Relaxed structures from a DFT study of a proton bound to O at the 180° domain wall on (11-20) in R3c LiNbO3

They can include metastable forms and reference structures, such as a clean host or a free molecule. Learned potentials proposed many of the starting structures, and made any amorphous part.

The defect with the wall at one place (HLi44Nb44O132, charge +1), relaxed in r2SCAN+rVV10:
221
Lattice="9.2254 2.9541 0 -9.2254 5.9081 0 4.6119 1.4767 28.1051" pbc="T T T"
O -1.566 2.27 0.292
O 3.048 4.908 0.339
O -6.179 5.222 0.291
O -1.566 7.862 0.338
O 3.14 2.056 0.623
O -1.472 5.01 0.622
Nb 4.09 3.551 1.238
Nb -0.524 6.506 1.236
Nb -2.816 3.523 1.295
Li 0.178 3.577 1.316
Li 7.051 3.591 1.288
Nb -7.428 6.477 1.296
Li -4.431 6.53 1.317
Li 2.438 6.545 1.289
O 5.469 4.99 1.953
O 0.856 7.944 1.953
O 5.441 2.278 2.207
O 0.827 5.232 2.206
O 0.867 1.936 2.259
O -3.745 4.891 2.26
O -1.43 3.411 2.821
O -6.043 6.364 2.821
O 3.181 3.774 2.927
O -1.434 6.727 2.925
O 7.77 3.521 3.162
O 3.157 6.474 3.163
Nb 6.376 2.05 3.823
Nb -0.536 2.054 3.813
Li 2.485 2.099 3.805
Nb -5.148 5.007 3.814
Nb 1.761 5.005 3.822
Li 4.755 4.99 3.821
Li -2.126 5.052 3.804
Li 0.142 7.943 3.824
O 0.878 3.494 4.496
O -3.735 6.449 4.495
O 0.862 0.774 4.728
O -3.751 3.727 4.728
O 5.495 3.399 4.837
O 0.886 6.353 4.835
O 3.186 4.899 5.406
O -1.424 7.851 5.399
O -1.424 2.276 5.47
O -6.035 5.233 5.471
O 3.17 2.035 5.719
O -1.441 4.985 5.715
Nb 1.759 0.587 6.369
Nb -2.851 3.539 6.367
Li 0.152 3.54 6.368
Nb 4.065 3.553 6.364
Li 7.072 3.559 6.359
Li -4.46 6.495 6.365
Nb -0.55 6.504 6.366
Li 2.456 6.517 6.365
O 5.5 4.978 7.046
O 0.891 7.929 7.045
O 5.478 2.25 7.284
O 0.867 5.201 7.288
O 0.881 1.925 7.378
O -3.731 4.88 7.374
O -1.426 3.409 7.949
O -6.037 6.363 7.947
O 3.199 3.751 8.047
O -1.42 6.707 8.032
O 7.792 3.507 8.272
O 3.187 6.453 8.298
Nb -0.543 2.071 8.918
Li 2.472 2.075 8.936
Nb 6.36 2.075 8.916
Nb -5.143 5.032 8.913
Li -2.137 5.036 8.923
Nb 1.764 5.007 8.912
Li 4.779 5.022 8.924
Li 0.167 7.976 8.914
O 0.877 3.5 9.613
O -3.72 6.456 9.599
O 5.48 3.413 9.921
O 10.104 3.736 9.858
O 0.877 6.352 9.921
O 5.487 6.686 9.855
O -1.427 7.858 10.499
O 3.12 4.869 10.587
O 7.803 5.217 10.592
O 3.211 8.2 10.588
O 3.183 2.019 10.843
O -1.436 4.985 10.826
Nb -0.551 6.524 11.439
Li 0.038 3.447 11.495
Nb 4.096 3.51 11.52
Li 7.063 3.543 11.499
Nb 11.007 3.526 11.488
Li -4.427 6.501 11.503
Nb 6.387 6.482 11.486
Li 2.59 6.618 11.486
H 1.647 4.842 11.671
O 0.902 7.902 12.144
O 5.494 4.98 12.161
O 0.95 5.1 12.312
O 5.503 2.274 12.407
O 0.884 1.911 12.509
O -3.732 4.867 12.508
O -1.416 3.402 13.062
O 3.166 3.755 13.149
O -6.041 6.35 13.077
O -1.421 6.691 13.108
O 7.785 3.506 13.377
O 3.157 6.458 13.377
Li 2.494 2.084 14.006
Li -2.09 5.044 13.997
Li 4.849 5.05 14.033
Nb 8.732 4.994 14.035
Li 0.166 8.004 14.019
Nb 4.118 7.951 14.038
Nb 6.425 2.059 14.092
Nb 1.885 5.026 14.243
O 0.862 3.532 14.715
O -3.748 6.463 14.697
O 5.355 3.396 15.003
O 9.981 3.742 15.035
O 0.726 6.358 14.958
O 5.352 6.679 15.047
O -1.527 7.806 15.622
O 3.092 4.893 15.666
O 7.691 5.169 15.67
O 3.081 8.129 15.677
O 2.972 2.133 15.964
O -1.639 5.065 15.957
Li 8.302 3.537 16.633
Nb 6.647 6.521 16.583
Nb 2.033 9.482 16.585
Li 1.307 3.505 16.7
Nb 4.364 3.533 16.688
Li -3.268 6.46 16.654
Nb -0.303 6.547 16.658
Li 3.735 6.519 16.663
O 5.281 5.055 17.291
O 0.669 8.028 17.276
O 9.893 4.821 17.547
O 5.285 7.779 17.546
O 5.271 2.179 17.588
O 0.65 5.175 17.571
O 2.951 3.713 18.151
O -1.661 6.668 18.158
O 7.556 6.305 18.259
O 2.95 9.269 18.26
O 7.567 3.597 18.499
O 2.959 6.563 18.496
Li 3.613 2.074 19.187
Li -0.977 5.027 19.165
Nb 2.044 5.081 19.166
Li 5.972 5.078 19.182
Nb 8.965 5.063 19.181
Nb -2.559 8.029 19.202
Li 1.364 8.032 19.176
Nb 4.359 8.023 19.181
O 0.64 3.618 19.824
O -3.963 6.57 19.841
O 5.248 3.369 20.055
O 0.637 6.331 20.06
O 9.845 3.716 20.175
O 5.234 6.672 20.173
O 7.542 5.187 20.738
O 2.932 8.143 20.735
O 2.949 4.857 20.79
O -1.655 7.819 20.813
O 2.931 2.14 21.055
O -1.676 5.095 21.053
Li 1.363 3.562 21.73
Nb 4.357 3.574 21.734
Li 8.288 3.583 21.73
Li -3.254 6.513 21.748
Nb -0.245 6.52 21.737
Li 3.667 6.53 21.719
Nb 6.665 6.535 21.723
Nb 2.051 9.485 21.726
O 5.248 5.088 22.384
O 0.641 8.037 22.391
O 9.854 4.849 22.639
O 5.243 7.804 22.639
O 5.239 2.228 22.695
O 0.63 5.173 22.697
O 2.932 3.726 23.26
O -1.682 6.678 23.262
O 7.556 6.346 23.377
O 2.944 9.3 23.378
O 7.549 3.626 23.604
O 2.937 6.579 23.604
Li 3.665 2.131 24.276
Li 5.937 5.033 24.294
Li -0.951 5.084 24.279
Nb 2.05 5.075 24.278
Nb 8.957 5.077 24.282
Nb -2.563 8.029 24.274
Li 1.326 7.986 24.297
Nb 4.344 8.03 24.282
O 0.653 3.608 24.94
O -3.961 6.562 24.938
O 5.245 3.353 25.175
O 0.633 6.306 25.174
O 9.849 3.718 25.285
O 5.236 6.672 25.285
O 7.552 5.188 25.844
O 2.939 8.142 25.845
O 2.983 4.846 25.895
O -1.631 7.801 25.894
O 12.179 5.091 26.149
O 7.566 8.045 26.148
Li 1.367 3.534 26.811
Li 8.242 3.551 26.782
Nb 11.235 3.602 26.799
Li -3.245 6.488 26.809
Li 3.631 6.504 26.782
Nb 6.623 6.556 26.801
Nb 4.332 3.575 26.86
Nb -0.282 6.531 26.86
O 5.28 5.069 27.48
O 0.667 8.024 27.48
O 5.372 2.217 27.763
O 9.989 4.859 27.812
O 0.759 5.172 27.762
O 5.376 7.812 27.811

The defect with the wall at one place (HLi44Nb44O132, charge +1), relaxed in r2SCAN+rVV10:
221
Lattice="9.2254 2.9541 0 -9.2254 5.9081 0 4.6119 1.4767 28.1051" pbc="T T T"
O -1.565 2.267 0.293
O 3.055 4.903 0.335
O -6.176 5.22 0.293
O -1.558 7.858 0.335
O 3.147 2.054 0.621
O -1.466 5.008 0.622
Nb 4.094 3.546 1.243
Nb -0.519 6.501 1.242
Nb -2.814 3.522 1.295
Li 0.183 3.575 1.319
Li 7.057 3.589 1.291
Nb -7.423 6.475 1.3
Li -4.426 6.528 1.319
Li 2.446 6.541 1.291
O 5.472 4.988 1.952
O 0.86 7.941 1.954
O 5.448 2.277 2.205
O 0.835 5.231 2.204
O 0.874 1.936 2.259
O -3.738 4.891 2.259
O -1.425 3.407 2.819
O -6.037 6.361 2.82
O 3.185 3.768 2.926
O -1.43 6.723 2.924
O 7.776 3.516 3.162
O 3.165 6.468 3.162
Nb 6.379 2.05 3.826
Nb -0.53 2.05 3.814
Li 2.488 2.092 3.809
Nb -5.142 5.002 3.816
Li -2.124 5.045 3.806
Nb 1.765 5.004 3.826
Li 4.761 4.991 3.824
Li 0.149 7.946 3.826
O 0.882 3.494 4.495
O -3.731 6.449 4.495
O 0.871 0.773 4.725
O -3.742 3.726 4.725
O 5.498 3.397 4.837
O 0.889 6.352 4.834
O 3.19 4.895 5.406
O -1.421 7.851 5.4
O -1.417 2.272 5.468
O -6.029 5.227 5.468
O 3.178 2.033 5.719
O -1.434 4.984 5.714
Nb 1.764 0.585 6.371
Nb -2.845 3.538 6.369
Li 0.152 3.534 6.37
Nb 4.07 3.55 6.368
Li 7.078 3.558 6.366
Li -4.458 6.492 6.37
Nb -0.547 6.503 6.368
Li 2.464 6.515 6.369
O 5.508 4.973 7.043
O 0.897 7.924 7.043
O 5.483 2.247 7.29
O 0.87 5.198 7.288
O 0.889 1.923 7.371
O -3.724 4.877 7.367
O -1.418 3.404 7.943
O -6.029 6.357 7.941
O -1.411 6.701 8.037
O 3.209 3.748 8.053
O 7.799 3.496 8.277
O 3.192 6.442 8.299
Nb -0.538 2.066 8.922
Li 2.484 2.068 8.937
Nb 6.369 2.069 8.92
Nb -5.14 5.026 8.917
Li -2.125 5.029 8.93
Nb 1.766 5.005 8.909
Li 4.798 5.017 8.918
Li 0.179 7.969 8.917
O 0.888 3.493 9.608
O -3.711 6.445 9.597
O 10.115 3.726 9.845
O 5.497 6.675 9.844
O 5.488 3.403 9.93
O 0.882 6.339 9.933
O -1.425 7.844 10.519
O 3.116 4.865 10.606
O 7.813 5.209 10.583
O 3.218 8.191 10.578
O 3.201 2.015 10.843
O -1.414 4.976 10.837
Li 0.04 3.445 11.497
Nb 4.098 3.52 11.52
Nb 11.001 3.541 11.488
Li 7.081 3.558 11.499
Li -4.444 6.483 11.494
Nb -0.538 6.521 11.459
Nb 6.381 6.495 11.488
Li 2.588 6.631 11.505
H 1.672 4.837 11.692
O 0.921 7.894 12.147
O 5.513 4.964 12.161
O 0.979 5.088 12.341
O 5.522 2.245 12.415
O 0.899 1.917 12.488
O -3.719 4.874 12.482
O -1.399 3.382 13.046
O -6.017 6.334 13.052
O 3.206 3.712 13.172
O -1.377 6.659 13.15
O 7.815 3.481 13.383
O 3.191 6.437 13.388
Li 2.468 2.008 14.039
Li -2.126 4.975 14.049
Li 4.884 5.025 14.063
Nb 8.699 4.991 14.052
Nb -2.806 7.934 14.061
Nb 4.086 7.95 14.054
Li 0.209 7.973 14.054
Nb 1.899 4.98 14.257
O 0.876 3.508 14.737
O -3.726 6.447 14.718
O 10.113 3.753 14.96
O 0.867 6.343 15.032
O 5.502 6.702 14.962
O 5.505 3.384 15.055
O -1.419 7.838 15.627
O 3.198 4.91 15.655
O 7.77 5.226 15.677
O 3.165 8.185 15.684
O 3.162 2.038 15.92
O -1.446 4.984 15.94
Nb 4.189 3.432 16.643
Li 0.114 3.572 16.614
Li 7.18 3.573 16.565
Nb 11.015 3.55 16.645
Li -4.478 6.475 16.583
Nb -0.522 6.471 16.622
Nb 6.403 6.491 16.645
Li 2.507 6.575 16.626
O 5.466 4.986 17.263
O 0.858 7.943 17.251
O 5.347 2.231 17.576
O 9.968 4.885 17.556
O 0.745 5.222 17.585
O 5.36 7.835 17.56
O 3.075 3.702 18.215
O 7.697 6.328 18.18
O -1.558 6.659 18.238
O 3.087 9.289 18.178
O 7.578 3.585 18.513
O 2.974 6.55 18.529
Nb 2.026 5.053 19.141
Li 3.651 2.057 19.216
Li -0.945 5.015 19.2
Li 5.923 5.029 19.225
Nb 8.925 5.077 19.206
Nb -2.572 8.022 19.214
Li 1.316 7.974 19.225
Nb 4.318 8.036 19.203
O 0.657 3.605 19.846
O -3.951 6.567 19.853
O 5.268 3.355 20.085
O 0.66 6.313 20.1
O 9.854 3.704 20.157
O 5.247 6.666 20.157
O 7.543 5.201 20.714
O 2.935 8.157 20.715
O 2.947 4.839 20.807
O -1.652 7.819 20.829
O 2.941 2.133 21.057
O -1.669 5.097 21.057
Li 1.37 3.587 21.736
Nb 4.34 3.596 21.745
Li 8.276 3.583 21.732
Li 3.637 6.521 21.708
Nb 6.645 6.562 21.727
Nb 2.032 9.508 21.729
Li -3.259 6.536 21.759
Nb -0.245 6.527 21.753
O 5.253 5.095 22.391
O 0.644 8.042 22.401
O 9.853 4.852 22.629
O 5.243 7.807 22.631
O 5.228 2.237 22.712
O 0.622 5.174 22.717
O 2.927 3.719 23.275
O -1.69 6.673 23.272
O 7.558 6.343 23.365
O 2.944 9.294 23.367
O 7.553 3.625 23.601
O 2.94 6.574 23.6
Li 3.671 2.128 24.273
Li 5.945 5.036 24.297
Li -0.948 5.082 24.278
Nb 2.048 5.078 24.285
Nb 8.954 5.078 24.288
Nb -2.569 8.033 24.271
Li 1.331 7.99 24.301
Nb 4.339 8.03 24.288
O 0.651 3.604 24.945
O -3.966 6.559 24.939
O 5.25 3.358 25.182
O 0.638 6.309 25.179
O 9.853 3.719 25.28
O 5.239 6.672 25.28
O 7.553 5.189 25.836
O 2.94 8.142 25.837
O 2.983 4.847 25.902
O -1.634 7.799 25.895
O 12.184 5.089 26.147
O 7.57 8.043 26.146
Li 1.371 3.537 26.815
Li 8.236 3.549 26.781
Nb 11.238 3.607 26.805
Li -3.243 6.492 26.809
Li 3.63 6.505 26.784
Nb 6.625 6.56 26.806
Nb 4.336 3.576 26.864
Nb -0.284 6.535 26.861
O 5.285 5.07 27.481
O 0.67 8.025 27.478
O 5.376 2.217 27.766
O 9.995 4.856 27.808
O 0.761 5.175 27.764
O 5.382 7.81 27.807
